Relaxed point defects in ZnGeP2 (I-42d)

Each is one defect in a periodic cell, named by the atoms that it adds and removes. Nearby atoms may have rearranged, and its site needn't be the most stable one. Unless it was free, the lattice is the bulk crystal's, which may come from another functional.

One Zn vacancy (Ge12P24Zn11), loosely relaxed in r2SCAN:
47
Lattice="2.7232 -8.1696 -5.3651 2.7232 8.1696 -5.3651 8.1696 -2.7232 5.3651" pbc="T T T"
Zn 5.526 -2.689 -8.049
Zn 5.313 2.891 -7.826
P 4.133 -4.05 -6.752
P 6.86 -1.353 -6.679
P 4.124 1.28 -6.698
Zn 8.139 -2.799 -5.352
Zn 2.772 -2.705 -5.417
Zn 2.766 2.717 -5.372
P 2.756 -8.128 -5.3
Ge 5.205 -5.61 -5.257
Ge 5.481 -0.072 -5.345
Ge 10.917 -0.021 -5.32
P 12.288 -4.088 -4.14
P 6.725 -4.149 -4.05
P 4.083 -1.366 -3.983
P 9.56 -1.396 -4.039
P 6.806 1.348 -4.045
P 4.132 4.084 -4.034
Ge 5.199 -7.911 -2.755
Zn 8.137 -5.439 -2.687
Ge 5.489 -2.731 -2.708
Ge 10.928 -2.711 -2.724
Zn 8.17 -0.021 -2.712
Ge 5.443 2.678 -2.689
Zn 8.14 5.434 -2.712
Zn 2.762 0.064 -2.638
P 6.87 -6.912 -1.357
P 9.564 -4.066 -1.385
P 9.559 1.342 -1.377
P 6.811 4.033 -1.362
P 9.597 -9.591 -1.326
P 4.132 -4.011 -1.297
P 6.811 -1.368 -1.337
P 1.292 -1.308 -1.269
P 4.073 1.436 -1.293
Ge 8.166 2.669 -0.069
Zn 5.523 -5.503 -0.015
Ge 8.216 -2.693 -0.039
Zn 5.412 -0.003 0.001
Ge 2.779 -2.666 0.106
P 9.561 -6.772 1.345
P 6.847 -4.052 1.3
P 9.55 -1.352 1.335
P 6.833 1.358 1.349
P 4.012 -1.243 1.449
Ge 8.132 -5.422 2.667
Ge 8.247 0.048 2.674

One Zn vacancy (Ge12P24Zn11, charge +2), relaxed in r2SCAN:
47
Lattice="2.7232 -8.1696 -5.3651 2.7232 8.1696 -5.3651 8.1696 -2.7232 5.3651" pbc="T T T"
P 5.43 -0.025 -10.639
Zn 5.485 -2.758 -7.994
Zn 5.231 2.958 -7.839
P 6.808 -1.246 -6.782
P 4.094 1.325 -6.723
P 4.138 -4.194 -6.604
Zn 2.794 -2.705 -5.398
Zn 8.178 -2.69 -5.444
Ge 5.449 0 -5.359
Ge 10.92 -0.016 -5.347
Ge 5.435 5.483 -5.287
Ge 5.452 -5.585 -5.15
P 12.248 -4.124 -4.123
P 9.548 -1.354 -4.06
P 6.807 -4.048 -4.042
P 4.092 -1.344 -3.996
P 6.781 1.367 -4.033
P 4.093 4.068 -4.015
Ge 5.432 -7.995 -2.788
Zn 8.205 -5.402 -2.689
Ge 5.481 -2.691 -2.698
Ge 10.917 -2.686 -2.741
Zn 8.158 -0.006 -2.721
Ge 5.417 2.687 -2.675
Ge 10.817 2.736 -2.708
Zn 8.134 5.384 -2.714
Zn 2.734 0.053 -2.638
P 6.866 -6.824 -1.362
P 9.61 -4.062 -1.386
P 9.523 1.35 -1.374
P 6.785 4.029 -1.355
P 9.555 -9.652 -1.32
P 4.097 -4 -1.326
P 6.848 -1.377 -1.346
P 1.238 -1.318 -1.28
P 4.091 1.369 -1.263
Ge 8.129 2.644 -0.052
Zn 5.457 -5.465 -0.013
Ge 8.228 -2.718 -0.041
Zn 5.497 -0.021 0.002
Zn 10.894 0.006 -0.015
P 9.524 -6.737 1.305
P 6.832 -4.057 1.281
P 9.55 -1.37 1.332
P 4.058 -1.303 1.369
P 6.857 1.324 1.41
Ge 8.26 -0.045 2.725

One Zn vacancy (Ge12P24Zn11, charge +1, atomic moments summing to 0.6 μB), loosely relaxed in r2SCAN:
47
Lattice="2.7232 -8.1696 -5.3651 2.7232 8.1696 -5.3651 8.1696 -2.7232 5.3651" pbc="T T T"
P 5.44 -0.017 -10.667
Zn 5.504 -2.733 -8.012
Zn 5.273 2.916 -7.843
P 4.129 -4.128 -6.672
P 6.83 -1.3 -6.73
P 4.111 1.298 -6.713
Zn 2.782 -2.704 -5.403
Zn 8.164 -2.736 -5.406
Zn 2.749 2.721 -5.378
Ge 5.464 -0.037 -5.349
Ge 10.909 -0.014 -5.337
Ge 5.477 5.486 -5.272
Ge 5.347 -5.581 -5.188
P 12.264 -4.117 -4.116
P 6.78 -4.084 -4.041
P 4.088 -1.355 -3.986
P 9.552 -1.373 -4.049
P 6.789 1.356 -4.032
P 4.11 4.077 -4.025
Ge 5.311 -7.946 -2.793
Zn 8.173 -5.417 -2.681
Ge 5.485 -2.711 -2.7
Ge 10.918 -2.695 -2.732
Zn 8.163 -0.014 -2.714
Ge 5.426 2.687 -2.679
Ge 10.833 2.743 -2.707
Zn 8.138 5.414 -2.717
Zn 2.749 0.058 -2.635
P 6.86 -6.862 -1.361
P 9.588 -4.062 -1.382
P 9.546 1.343 -1.377
P 6.802 4.032 -1.362
P 9.574 -9.612 -1.325
P 4.114 -4.014 -1.317
P 6.828 -1.372 -1.339
P 1.274 -1.325 -1.278
P 4.081 1.403 -1.273
Ge 8.152 2.656 -0.067
Zn 5.485 -5.486 -0.008
Ge 8.222 -2.704 -0.039
Zn 5.459 -0.008 0.003
P 9.541 -6.757 1.323
P 6.837 -4.052 1.289
P 9.553 -1.363 1.333
P 4.038 -1.274 1.405
P 6.848 1.351 1.378
Ge 8.253 0.003 2.693
